Relaxed crystal structures

LaTiSbO6 (P312), relaxed in r2SCANh:
{"group": "P312", "cell": {"a": 5.209, "c": 5.181}, "sites": [["La", "1a", 0, 0, 0], ["Ti", "1d", "1/3", "2/3", 0.5], ["Sb", "1f", "2/3", "1/3", 0.5], ["O", "6l", 0.0016, 0.3755, 0.2898]]}

La7Ti8RuSb8O48 (P312), relaxed in r2SCANh:
{"group": "P312", "cell": {"a": 10.404, "c": 10.167}, "sites": [["La", "1a", 0, 0, 0], ["La", "3j", 0.4874, 0.5126, 0], ["La", "3k", 0.5119, 0.4881, 0.5], ["Ti", "2h", "1/3", "2/3", 0.2637], ["Ti", "6l", 0.3322, 0.1571, 0.7505], ["Ru", "1b", 0, 0, 0.5], ["Sb", "2i", "2/3", "1/3", 0.2398], ["Sb", "6l", 0.1579, 0.3305, 0.2589], ["O", "6l", 0.006, 0.1916, 0.8554], ["O", "6l", 0.0064, 0.3185, 0.6416], ["O", "6l", 0.1774, 0.5005, 0.3614], ["O", "6l", 0.1794, 0.0069, 0.363], ["O", "6l", 0.2012, 0.4991, 0.8525], ["O", "6l", 0.3173, 0.0093, 0.1508], ["O", "6l", 0.4982, 0.2018, 0.3562], ["O", "6l", 0.4993, 0.1752, 0.858]]}

La7Ti8RuSb8O48 (C2), relaxed in r2SCANh:
{"group": "C2", "cell": {"a": 10.394, "b": 18.043, "c": 10.113, "beta": 88.14}, "sites": [["La", "2a", 0, 0, 0], ["La", "2a", 0, 0.5228, 0], ["La", "4c", 0.7213, 0.2535, -0.0021], ["La", "2b", 0, 0.4964, 0.5], ["La", "4c", 0.7834, 0.2597, 0.4991], ["Ru", "2b", 0, 0.0082, 0.5], ["Ti", "4c", 0.4965, 0.1757, 0.2672], ["Ti", "4c", 0.2527, 0.9189, 0.747], ["Ti", "4c", 0.0178, 0.1717, 0.7564], ["Ti", "4c", 0.7484, 0.9305, 0.7518], ["Sb", "4c", 0.4924, 0.8383, 0.2367], ["Sb", "4c", 0.2401, 0.0932, 0.2635], ["Sb", "4c", 0.7405, 0.0836, 0.2525], ["Sb", "4c", 0.0021, 0.8434, 0.2686], ["O", "4c", 0.0996, 0.0962, 0.8585], ["O", "4c", 0.8129, 0.0117, 0.8547], ["O", "4c", 0.0951, 0.9086, 0.8523], ["O", "4c", 0.1707, 0.158, 0.6443], ["O", "4c", 0.6858, 0.0101, 0.6419], ["O", "4c", 0.1638, 0.846, 0.6373], ["O", "4c", 0.333, 0.1686, 0.3658], ["O", "4c", 0.5797, 0.0966, 0.3594], ["O", "4c", 0.072, 0.7581, 0.3642], ["O", "4c", 0.0791, 0.9272, 0.3697], ["O", "4c", 0.0736, 0.092, 0.3696], ["O", "4c", 0.8005, 1.0006, 0.3593], ["O", "4c", 0.3526, 0.1553, 0.8563], ["O", "4c", 0.6044, 0.1105, 0.8509], ["O", "4c", 0.0449, 0.7591, 0.8497], ["O", "4c", 0.1566, 0.8576, 0.1539], ["O", "4c", 0.148, 0.167, 0.159], ["O", "4c", 0.6805, 1, 0.145], ["O", "4c", 0.3384, 0.8583, 0.3533], ["O", "4c", 0.028, 0.2541, 0.3589], ["O", "4c", 0.5904, 0.9022, 0.3565], ["O", "4c", 0.3422, 0.8416, 0.8592], ["O", "4c", 0.0821, 0.2542, 0.8599], ["O", "4c", 0.5918, 0.9185, 0.8606]]}

La7RhTi8Sb8O48 (P312), relaxed in r2SCANh:
{"group": "P312", "cell": {"a": 10.4, "c": 10.007}, "sites": [["La", "1a", 0, 0, 0], ["La", "3j", 0.4822, 0.5178, 0], ["La", "3k", 0.5175, 0.4825, 0.5], ["Rh", "1b", 0, 0, 0.5], ["Ti", "2h", "1/3", "2/3", 0.2707], ["Ti", "6l", 0.3311, 0.1526, 0.75], ["Sb", "2i", "2/3", "1/3", 0.2348], ["Sb", "6l", 0.1546, 0.3287, 0.265], ["O", "6l", 0.0091, 0.1951, 0.8564], ["O", "6l", 0.0087, 0.3204, 0.638], ["O", "6l", 0.1725, 0.0086, 0.368], ["O", "6l", 0.174, 0.5002, 0.3664], ["O", "6l", 0.207, 0.4984, 0.8506], ["O", "6l", 0.3189, 0.0124, 0.156], ["O", "6l", 0.4983, 0.21, 0.3575], ["O", "6l", 0.4991, 0.1708, 0.8602]]}

La7Ti8VSb8O48 (P312), relaxed in r2SCANh:
{"group": "P312", "cell": {"a": 10.393, "c": 10.035}, "sites": [["La", "1a", 0, 0, 0], ["La", "3j", 0.4823, 0.5177, 0], ["La", "3k", 0.5171, 0.4829, 0.5], ["Ti", "2h", "1/3", "2/3", 0.2698], ["Ti", "6l", 0.3312, 0.1529, 0.7504], ["V", "1b", 0, 0, 0.5], ["Sb", "2i", "2/3", "1/3", 0.2353], ["Sb", "6l", 0.154, 0.3286, 0.2644], ["O", "6l", 0.009, 0.1944, 0.856], ["O", "6l", 0.009, 0.3205, 0.6387], ["O", "6l", 0.1718, 0.0081, 0.3677], ["O", "6l", 0.1738, 0.5003, 0.3657], ["O", "6l", 0.2072, 0.4982, 0.8509], ["O", "6l", 0.3189, 0.0127, 0.1546], ["O", "6l", 0.498, 0.2093, 0.3574], ["O", "6l", 0.4992, 0.1708, 0.8598]]}

SrLa7Ti8Sb8O48 (C2), relaxed in r2SCANh:
{"group": "C2", "cell": {"a": 10.436, "b": 18.07, "c": 10.362, "beta": 90.11}, "sites": [["La", "2a", 0, 0, 0], ["La", "2a", 0, 0.4969, 0], ["La", "4c", 0.7572, 0.2542, -0.0002], ["La", "2b", 0, 0.5068, 0.5], ["La", "4c", 0.7479, 0.2466, 0.4998], ["Sr", "2b", 0, 0.0046, 0.5], ["Ti", "4c", 0.5023, 0.1676, 0.2444], ["Ti", "4c", 0.2532, 0.9192, 0.7425], ["Ti", "4c", -0.0041, 0.1668, 0.7484], ["Ti", "4c", 0.7505, 0.9168, 0.7488], ["Sb", "4c", 0.499, 0.8339, 0.2518], ["Sb", "4c", 0.2529, 0.0844, 0.2482], ["Sb", "4c", 0.7518, 0.0849, 0.2467], ["Sb", "4c", -0.0027, 0.8337, 0.2489], ["O", "4c", 0.0893, 0.0937, 0.8546], ["O", "4c", 0.813, 0.0005, 0.8548], ["O", "4c", 0.0965, 0.9083, 0.8532], ["O", "4c", 0.1535, 0.1579, 0.6476], ["O", "4c", 0.6847, -0.0003, 0.6476], ["O", "4c", 0.1597, 0.8436, 0.6453], ["O", "4c", 0.3499, 0.1558, 0.3544], ["O", "4c", 0.5965, 0.0974, 0.3536], ["O", "4c", 0.0624, 0.751, 0.353], ["O", "4c", 0.0934, 0.9071, 0.3516], ["O", "4c", 0.0996, 0.0987, 0.3544], ["O", "4c", 0.8074, 0.0009, 0.3544], ["O", "4c", 0.3414, 0.1593, 0.8574], ["O", "4c", 0.5896, 0.0932, 0.8563], ["O", "4c", 0.066, 0.7505, 0.8562], ["O", "4c", 0.1529, 0.846, 0.1419], ["O", "4c", 0.1596, 0.1579, 0.1426], ["O", "4c", 0.6868, 0.0014, 0.1433], ["O", "4c", 0.3398, 0.8425, 0.3541], ["O", "4c", 0.0646, 0.2513, 0.3562], ["O", "4c", 0.5895, 0.9093, 0.3563], ["O", "4c", 0.3457, 0.8473, 0.8541], ["O", "4c", 0.0579, 0.2502, 0.8559], ["O", "4c", 0.5977, 0.905, 0.8562]]}

La7GaTi8Sb8O48 (P312), relaxed in PBEsol:
{"group": "P312", "cell": {"a": 10.407, "c": 9.937}, "sites": [["La", "1a", 0, 0, 0], ["La", "3j", 0.479, 0.521, 0], ["La", "3k", 0.5206, 0.4794, 0.5], ["Ga", "1b", 0, 0, 0.5], ["Ti", "2h", "1/3", "2/3", 0.2742], ["Ti", "6l", 0.3313, 0.1504, 0.7521], ["Sb", "2i", "2/3", "1/3", 0.2315], ["Sb", "6l", 0.1518, 0.3284, 0.2661], ["O", "6l", 0.0103, 0.1953, 0.8586], ["O", "6l", 0.01, 0.3218, 0.6363], ["O", "6l", 0.1711, 0.5019, 0.3686], ["O", "6l", 0.1725, 0.0117, 0.3693], ["O", "6l", 0.2115, 0.4993, 0.8523], ["O", "6l", 0.3222, 0.0158, 0.1541], ["O", "6l", 0.4982, 0.1668, 0.8632], ["O", "6l", 0.4975, 0.2137, 0.359]]}

BaLa7Ti8Sb8O48 (C2), relaxed in r2SCANh:
{"group": "C2", "cell": {"a": 10.45, "b": 18.117, "c": 10.407, "beta": 90.26}, "sites": [["Ba", "2a", 0, 0, 0], ["La", "2a", 0, 0.5006, 0], ["La", "2b", 0, 0.001, 0.5], ["La", "2b", 0, 0.4981, 0.5], ["La", "4c", 0.2459, 0.2503, 0.4992], ["La", "4c", 0.2488, 0.7495, 0.9998], ["Ti", "4c", 0.0007, 0.6668, 0.2512], ["Ti", "4c", 0.0042, 0.1667, 0.7502], ["Ti", "4c", 0.2493, 0.9135, 0.2508], ["Ti", "4c", 0.2497, 0.9161, 0.7503], ["Sb", "4c", 0.0004, 0.3334, 0.2499], ["Sb", "4c", 0.0025, 0.8323, 0.7453], ["Sb", "4c", 0.2479, 0.5835, 0.2537], ["Sb", "4c", 0.2498, 0.5864, 0.7477], ["O", "4c", 0.0588, 0.25, 0.3563], ["O", "4c", 0.0642, 0.7494, 0.3568], ["O", "4c", 0.0635, 0.7488, 0.8519], ["O", "4c", 0.0662, 0.2506, 0.8535], ["O", "4c", 0.0913, 0.5929, 0.357], ["O", "4c", 0.0918, 0.0934, 0.3531], ["O", "4c", 0.093, 0.9076, 0.3538], ["O", "4c", 0.0937, 0.4059, 0.3559], ["O", "4c", 0.0944, 0.4064, 0.8544], ["O", "4c", 0.0937, 0.5953, 0.8535], ["O", "4c", 0.1004, 0.1002, 0.8518], ["O", "4c", 0.1019, 0.9007, 0.8509], ["O", "4c", 0.1533, 0.6569, 0.148], ["O", "4c", 0.1548, 0.1579, 0.1466], ["O", "4c", 0.1549, 0.8434, 0.1478], ["O", "4c", 0.1562, 0.3427, 0.1459], ["O", "4c", 0.1558, 0.6574, 0.6421], ["O", "4c", 0.157, 0.1559, 0.6395], ["O", "4c", 0.1566, 0.3451, 0.6442], ["O", "4c", 0.1576, 0.8434, 0.6391], ["O", "4c", 0.1855, 0.4999, 0.1476], ["O", "4c", 0.1865, 0.9994, 0.6449], ["O", "4c", 0.1883, 0.5002, 0.6465], ["O", "4c", 0.1987, 0.9998, 0.1492]]}

La7CrTi8Sb8O48 (P312), relaxed in r2SCANh:
{"group": "P312", "cell": {"a": 10.392, "c": 10.01}, "sites": [["La", "1a", 0, 0, 0], ["La", "3j", 0.4815, 0.5185, 0], ["La", "3k", 0.5178, 0.4822, 0.5], ["Cr", "1b", 0, 0, 0.5], ["Ti", "2h", "1/3", "2/3", 0.2707], ["Ti", "6l", 0.331, 0.1522, 0.7502], ["Sb", "2i", "2/3", "1/3", 0.2345], ["Sb", "6l", 0.1535, 0.3282, 0.2653], ["O", "6l", 0.0094, 0.195, 0.8562], ["O", "6l", 0.0094, 0.3208, 0.6381], ["O", "6l", 0.171, 0.0084, 0.3687], ["O", "6l", 0.1733, 0.5002, 0.3664], ["O", "6l", 0.2081, 0.4981, 0.8507], ["O", "6l", 0.3191, 0.0132, 0.1555], ["O", "6l", 0.4981, 0.2105, 0.3576], ["O", "6l", 0.4991, 0.1701, 0.8601]]}

La7Ti8MoSb8O48 (P312), relaxed in r2SCANh:
{"group": "P312", "cell": {"a": 10.399, "c": 10.094}, "sites": [["La", "1a", 0, 0, 0], ["La", "3j", 0.4845, 0.5155, 0], ["La", "3k", 0.515, 0.485, 0.5], ["Ti", "2h", "1/3", "2/3", 0.2675], ["Ti", "6l", 0.3316, 0.1548, 0.7505], ["Mo", "1b", 0, 0, 0.5], ["Sb", "2i", "2/3", "1/3", 0.2372], ["Sb", "6l", 0.1559, 0.3296, 0.2618], ["O", "6l", 0.0077, 0.1935, 0.856], ["O", "6l", 0.0079, 0.3194, 0.6398], ["O", "6l", 0.1752, 0.0077, 0.3651], ["O", "6l", 0.1753, 0.5004, 0.3638], ["O", "6l", 0.2046, 0.4987, 0.8516], ["O", "6l", 0.3185, 0.0112, 0.1533], ["O", "6l", 0.4981, 0.2062, 0.357], ["O", "6l", 0.4993, 0.1726, 0.8589]]}

La7ScTi8Sb8O48 (P312), relaxed in r2SCANh:
{"group": "P312", "cell": {"a": 10.396, "c": 10.124}, "sites": [["La", "1a", 0, 0, 0], ["La", "3j", 0.4855, 0.5145, 0], ["La", "3k", 0.5138, 0.4862, 0.5], ["Sc", "1b", 0, 0, 0.5], ["Ti", "2h", "1/3", "2/3", 0.2658], ["Ti", "6l", 0.3316, 0.1556, 0.7505], ["Sb", "2i", "2/3", "1/3", 0.2382], ["Sb", "6l", 0.1562, 0.3297, 0.2608], ["O", "6l", 0.0071, 0.1928, 0.8557], ["O", "6l", 0.0075, 0.3189, 0.6404], ["O", "6l", 0.1759, 0.0071, 0.3646], ["O", "6l", 0.1758, 0.5003, 0.3629], ["O", "6l", 0.2035, 0.4988, 0.8519], ["O", "6l", 0.318, 0.0107, 0.152], ["O", "6l", 0.498, 0.2045, 0.3567], ["O", "6l", 0.4992, 0.1734, 0.8584]]}

La7YTi8Sb8O48 (P312), relaxed in r2SCANh:
{"group": "P312", "cell": {"a": 10.407, "c": 10.258}, "sites": [["La", "1a", 0, 0, 0], ["La", "3j", 0.4927, 0.5073, 0], ["La", "3k", 0.5067, 0.4933, 0.5], ["Y", "1b", 0, 0, 0.5], ["Ti", "2h", "1/3", "2/3", 0.2577], ["Ti", "6l", 0.3325, 0.1613, 0.7501], ["Sb", "2i", "2/3", "1/3", 0.2445], ["Sb", "6l", 0.1614, 0.3314, 0.2551], ["O", "6l", 0.0029, 0.1899, 0.8556], ["O", "6l", 0.0033, 0.3153, 0.6427], ["O", "6l", 0.1816, 0.0041, 0.3594], ["O", "6l", 0.1816, 0.5004, 0.3587], ["O", "6l", 0.1952, 0.4997, 0.8534], ["O", "6l", 0.3155, 0.0058, 0.1485], ["O", "6l", 0.4983, 0.1949, 0.3558], ["O", "6l", 0.4992, 0.1797, 0.8562]]}

La7Ti8RuSb8O48 (C2), relaxed in PBEsol:
{"group": "C2", "cell": {"a": 10.52, "b": 17.831, "c": 9.9, "beta": 91.94}, "sites": [["La", "2a", 0, 0, 0], ["La", "2a", 0, 0.4939, 0], ["La", "2b", 0, 0.9481, 0.5], ["La", "4c", 0.2369, 0.2008, 0.9992], ["La", "4c", 0.2381, 0.7448, 0.4994], ["Ti", "4c", 0.011, 0.1408, 0.7272], ["Ti", "4c", 0.0193, 0.6396, 0.7355], ["Ti", "4c", 0.2352, 0.3849, 0.7658], ["Ti", "4c", 0.2387, 0.8941, 0.7575], ["Ru", "2b", 0, 0.4729, 0.5], ["Sb", "4c", 0.009, 0.8086, 0.2326], ["Sb", "4c", 0.013, 0.3108, 0.2543], ["Sb", "4c", 0.2343, 0.5588, 0.2685], ["Sb", "4c", 0.24, 0.0533, 0.2725], ["O", "4c", 0.0553, 0.225, 0.8544], ["O", "4c", 0.0552, 0.7217, 0.3572], ["O", "4c", 0.0694, 0.2219, 0.3671], ["O", "4c", 0.0698, 0.5555, 0.3714], ["O", "4c", 0.0764, 0.724, 0.8588], ["O", "4c", 0.0779, 0.0589, 0.3696], ["O", "4c", 0.082, 0.3849, 0.8643], ["O", "4c", 0.0832, 0.8915, 0.8632], ["O", "4c", 0.0999, 0.3886, 0.3686], ["O", "4c", 0.1214, 0.0801, 0.8559], ["O", "4c", 0.1214, 0.8691, 0.3567], ["O", "4c", 0.1216, 0.5755, 0.8581], ["O", "4c", 0.1268, 0.6237, 0.1496], ["O", "4c", 0.1295, 0.8322, 0.6379], ["O", "4c", 0.1296, 0.1181, 0.1487], ["O", "4c", 0.1438, 0.3174, 0.6451], ["O", "4c", 0.1624, 0.4709, 0.6314], ["O", "4c", 0.1698, 0.6357, 0.6303], ["O", "4c", 0.1697, 0.8085, 0.1316], ["O", "4c", 0.1712, 0.1393, 0.6325], ["O", "4c", 0.1751, 0.3117, 0.1577], ["O", "4c", 0.1831, 0.969, 0.1534], ["O", "4c", 0.1846, 0.9762, 0.6345], ["O", "4c", 0.1865, 0.4737, 0.1417]]}
